Relaxed structures from a DFT study of these cases:
- interstitial H in Ni3Si (Pm-3m)
- a neutral Ni vacancy in Ni3Si (Pm-3m)
- H trapped at a vacancy of Ni in Ni3Si (Pm-3m)
- a neutral Si vacancy in Ni3Si (Pm-3m)
- H trapped at a vacancy of Si in Ni3Si (Pm-3m)
- H migration by the interstitial mechanism in Ni3Si (Pm-3m)

They can include metastable forms, forms that only their symmetry keeps from distorting, and reference structures, such as a clean host or a free molecule. Many lattices were held, and may come from another functional. Learned potentials proposed many of the starting structures, and made any amorphous part.

A supercell (1 H, 81 Ni and 27 Si atoms), relaxed in r2SCAN:
109
Lattice="10.3966 0 0 0 10.3966 0 0 0 10.3966" pbc="T T T"
Si 6.93 3.466 0
Ni 5.201 5.201 -0.001
Ni 8.661 5.2 -0.001
Si 3.465 6.93 -0.001
Si 6.931 6.931 -0.001
Si 10.395 6.931 0
Ni 5.2 8.661 -0.001
Ni 8.662 8.662 0
Si 6.93 10.395 0
H 1.731 1.733 1.734
Ni 3.492 1.735 1.732
Ni 6.93 1.731 1.733
Ni 10.369 1.731 1.734
Ni 1.732 3.493 1.73
Ni 5.201 3.469 1.733
Ni 8.662 3.468 1.733
Ni 3.468 5.2 1.732
Ni 6.931 5.199 1.733
Ni 10.393 5.2 1.732
Ni 1.731 6.93 1.733
Ni 5.2 6.93 1.733
Ni 8.663 6.931 1.733
Ni 3.469 8.659 1.733
Ni 6.93 8.664 1.733
Ni 10.394 8.663 1.733
Ni 1.736 10.369 1.734
Ni 5.198 10.394 1.732
Ni 8.662 10.394 1.733
Ni 1.733 1.732 3.492
Ni 5.2 1.731 3.47
Ni 8.662 1.732 3.469
Si 3.48 3.482 3.481
Si 6.931 3.466 3.467
Si 10.381 3.48 3.481
Ni 1.731 5.199 3.468
Ni 5.2 5.201 3.468
Ni 8.662 5.2 3.468
Si 3.466 6.93 3.467
Si 6.931 6.931 3.467
Si 10.395 6.931 3.467
Ni 1.732 8.662 3.469
Ni 5.2 8.662 3.468
Ni 8.661 8.661 3.468
Si 3.481 10.38 3.482
Si 6.93 10.395 3.467
Si 10.381 10.381 3.481
Ni 3.469 1.731 5.203
Ni 6.931 1.732 5.199
Ni 10.393 1.731 5.201
Ni 1.732 3.468 5.201
Ni 5.202 3.467 5.202
Ni 8.662 3.467 5.201
Ni 3.467 5.2 5.201
Ni 6.931 5.199 5.2
Ni 10.395 5.201 5.202
Ni 1.732 6.93 5.199
Ni 5.199 6.931 5.2
Ni 8.663 6.931 5.2
Ni 3.467 8.661 5.201
Ni 6.93 8.663 5.2
Ni 10.395 8.662 5.201
Ni 1.731 10.393 5.202
Ni 5.201 10.394 5.202
Ni 8.661 10.395 5.201
Ni 1.731 1.732 6.931
Ni 5.2 1.732 6.932
Ni 8.662 1.732 6.931
Si 3.466 3.466 6.932
Si 6.931 3.466 6.932
Si 10.394 3.466 6.932
Ni 1.732 5.2 6.931
Ni 5.199 5.199 6.931
Ni 8.663 5.199 6.931
Si 3.466 6.931 6.932
Si 6.931 6.931 6.932
Si 10.395 6.931 6.932
Ni 1.732 8.662 6.931
Ni 5.199 8.663 6.931
Ni 8.663 8.663 6.931
Si 3.466 10.395 6.932
Si 6.931 10.395 6.932
Si 10.395 10.395 6.932
Ni 3.468 1.732 8.662
Ni 6.93 1.732 8.664
Ni 10.393 1.732 8.663
Ni 1.73 3.469 8.662
Ni 5.2 3.467 8.663
Ni 8.661 3.467 8.662
Ni 3.466 5.2 8.663
Ni 6.93 5.199 8.664
Ni 10.394 5.201 8.662
Ni 1.732 6.931 8.664
Ni 5.199 6.931 8.664
Ni 8.663 6.931 8.664
Ni 3.467 8.661 8.662
Ni 6.93 8.663 8.664
Ni 10.395 8.662 8.663
Ni 1.731 10.393 8.662
Ni 5.2 10.395 8.662
Ni 8.661 10.395 8.663
Ni 1.732 1.731 10.37
Ni 5.2 1.732 10.394
Ni 8.662 1.731 10.395
Si 3.481 3.48 10.382
Si 10.38 3.48 10.382
Ni 1.731 5.201 10.394
Ni 1.732 8.663 10.395
Si 3.48 10.381 10.381
Si 10.38 10.381 10.381

A supercell (1 H, 80 Ni and 27 Si atoms), relaxed in r2SCAN:
108
Lattice="10.3966 0 0 0 10.3966 0 0 0 10.3966" pbc="T T T"
Si 6.93 0.001 -0.001
Si 6.93 3.462 -0.001
Ni 5.197 5.197 -0.001
Ni 8.664 5.197 -0.001
Si 0.002 6.93 -0.001
Si 3.462 6.93 -0.001
Si 6.931 6.931 -0.001
Ni 5.197 8.664 -0.001
Ni 8.664 8.664 0
H 1.732 1.732 1.522
Ni 5.194 0.001 1.734
Ni 8.668 0.001 1.734
Ni 3.466 1.731 1.676
Ni 6.93 1.731 1.742
Ni 10.394 1.731 1.673
Ni 1.731 3.466 1.674
Ni 5.194 3.463 1.734
Ni 8.668 3.463 1.734
Ni 0.001 5.194 1.734
Ni 3.463 5.193 1.734
Ni 6.93 5.195 1.732
Ni 1.731 6.93 1.743
Ni 5.195 6.93 1.732
Ni 8.667 6.93 1.732
Ni 0.001 8.668 1.734
Ni 3.463 8.668 1.734
Ni 6.93 8.667 1.732
Ni 1.731 10.394 1.674
Ni 1.731 1.731 3.443
Si 6.931 0.002 3.47
Ni 5.19 1.731 3.467
Ni 8.673 1.731 3.466
Si 3.47 3.47 3.469
Si 6.931 3.462 3.47
Si 10.39 3.47 3.469
Ni 1.731 5.189 3.467
Ni 5.197 5.197 3.468
Ni 8.664 5.197 3.468
Si 0.002 6.931 3.47
Si 3.462 6.931 3.47
Si 6.931 6.931 3.465
Ni 1.731 8.672 3.466
Ni 5.197 8.664 3.468
Ni 8.664 8.664 3.468
Si 3.471 10.39 3.469
Si 10.39 10.39 3.469
Ni 1.731 0.008 5.197
Ni 5.195 0.002 5.202
Ni 8.666 0.002 5.202
Ni 0.008 1.731 5.197
Ni 3.455 1.731 5.197
Ni 6.93 1.731 5.202
Ni 1.731 3.455 5.198
Ni 5.195 3.462 5.202
Ni 8.666 3.463 5.202
Ni 0.002 5.195 5.202
Ni 3.462 5.195 5.202
Ni 6.93 5.196 5.199
Ni 1.731 6.93 5.201
Ni 5.196 6.93 5.199
Ni 8.665 6.93 5.199
Ni 0.002 8.666 5.202
Ni 3.463 8.666 5.201
Ni 6.93 8.665 5.199
Si 0.008 0.008 6.944
Si 3.455 0.009 6.944
Si 6.931 0.001 6.929
Ni 5.184 1.731 6.934
Ni 8.678 1.731 6.935
Si 0.009 3.455 6.944
Si 3.454 3.455 6.944
Si 6.931 3.463 6.929
Ni 1.731 5.184 6.935
Ni 5.196 5.196 6.931
Ni 8.665 5.197 6.931
Si 0.001 6.931 6.929
Si 3.463 6.931 6.929
Si 6.931 6.931 6.934
Ni 1.731 8.678 6.935
Ni 5.197 8.665 6.931
Ni 8.665 8.665 6.931
Ni 1.73 1.73 6.97
Ni 1.73 0.019 8.732
Ni 5.196 0.001 8.66
Ni 8.665 0.001 8.661
Ni 0.019 1.73 8.732
Ni 3.442 1.73 8.73
Ni 6.93 1.731 8.652
Ni 1.73 3.442 8.73
Ni 5.195 3.463 8.66
Ni 8.665 3.463 8.66
Ni 0.001 5.196 8.66
Ni 3.463 5.195 8.66
Ni 6.93 5.196 8.665
Ni 1.731 6.93 8.652
Ni 5.196 6.93 8.665
Ni 8.666 6.93 8.665
Ni 0.001 8.665 8.661
Ni 3.463 8.665 8.66
Ni 6.93 8.665 8.665
Ni 5.207 1.731 10.394
Ni 8.651 1.731 10.395
Si 3.481 3.481 10.382
Si 10.378 3.481 10.383
Ni 1.731 5.207 10.394
Ni 1.731 8.651 10.395
Si 3.481 10.378 10.383
Si 10.378 10.378 10.383

A supercell (1 H, 81 Ni and 26 Si atoms), relaxed in r2SCAN:
108
Lattice="10.3966 0 0 0 10.3966 0 0 0 10.3966" pbc="T T T"
Si 6.98 0 0
Ni 5.206 1.728 0.002
Si 3.455 3.456 0.002
Si 6.942 3.457 0
Ni 1.728 5.206 0.002
Ni 5.198 5.198 0.002
Ni 8.668 5.2 0
Si 3.456 6.942 0
Si 6.942 6.943 0
Si -0.001 6.981 0
Ni 5.2 8.668 0
Ni 8.666 8.666 0.001
H 0.647 0.647 0.648
Ni 5.206 0.002 1.729
Ni 3.466 1.73 1.731
Ni 6.932 1.742 1.742
Ni 10.373 1.721 1.721
Ni 1.73 3.467 1.731
Ni 5.196 3.466 1.73
Ni 8.669 3.471 1.736
Ni 0.001 5.206 1.729
Ni 3.466 5.196 1.73
Ni 6.929 5.195 1.73
Ni 1.742 6.932 1.742
Ni 5.195 6.929 1.73
Ni 8.655 6.927 1.735
Ni 3.47 8.67 1.736
Ni 6.926 8.656 1.735
Ni 10.391 8.651 1.739
Ni 1.72 10.374 1.721
Ni 8.65 10.391 1.74
Si 10.389 10.39 3.443
Si 3.456 0.001 3.456
Si 6.942 0 3.457
Ni 1.73 1.73 3.467
Ni 5.197 1.729 3.467
Ni 8.669 1.736 3.471
Si 0.001 3.456 3.456
Si 3.462 3.463 3.463
Si 6.932 3.467 3.467
Ni 1.729 5.196 3.467
Ni 5.197 5.197 3.465
Ni 8.668 5.199 3.469
Si -0.001 6.942 3.457
Si 3.466 6.932 3.467
Si 6.93 6.93 3.467
Ni 1.735 8.669 3.471
Ni 5.199 8.668 3.468
Ni 8.658 8.658 3.47
Ni 1.728 0.002 5.206
Ni 5.198 0.001 5.198
Ni 8.668 0 5.201
Ni 0.001 1.728 5.207
Ni 3.466 1.729 5.196
Ni 6.929 1.73 5.196
Ni 1.729 3.466 5.197
Ni 5.197 3.465 5.198
Ni 8.668 3.468 5.199
Ni 0.001 5.198 5.199
Ni 3.465 5.197 5.198
Ni 6.931 5.199 5.199
Ni 1.73 6.929 5.195
Ni 5.198 6.931 5.199
Ni 8.667 6.929 5.2
Ni -0.001 8.668 5.201
Ni 3.468 8.668 5.199
Ni 6.929 8.668 5.2
Si 3.456 0 6.942
Si 6.942 0 6.943
Ni 1.742 1.742 6.932
Ni 5.194 1.73 6.929
Ni 8.656 1.734 6.927
Si -0.001 3.456 6.943
Si 3.466 3.467 6.932
Si 6.93 3.467 6.93
Ni 1.73 5.195 6.929
Ni 5.198 5.198 6.932
Ni 8.667 5.2 6.929
Si 0 6.943 6.943
Si 3.467 6.93 6.93
Si 6.931 6.931 6.932
Ni 1.734 8.656 6.927
Ni 5.2 8.668 6.929
Ni 8.662 8.662 6.931
Si -0.001 0 6.981
Ni 5.2 0 8.668
Ni 8.666 0.001 8.667
Ni 3.47 1.736 8.67
Ni 6.926 1.734 8.656
Ni 10.391 1.739 8.651
Ni 1.736 3.471 8.67
Ni 5.199 3.468 8.668
Ni 8.658 3.47 8.659
Ni -0.001 5.2 8.668
Ni 3.468 5.199 8.668
Ni 6.929 5.2 8.668
Ni 1.734 6.926 8.656
Ni 5.2 6.929 8.668
Ni 8.662 6.93 8.662
Ni 0.001 8.666 8.666
Ni 3.47 8.658 8.658
Ni 6.93 8.662 8.663
Ni 1.739 10.391 8.651
Ni 1.72 1.721 10.374
Ni 8.65 1.74 10.392
Si 10.389 3.442 10.39
Ni 1.739 8.65 10.391
Si 3.442 10.39 10.39
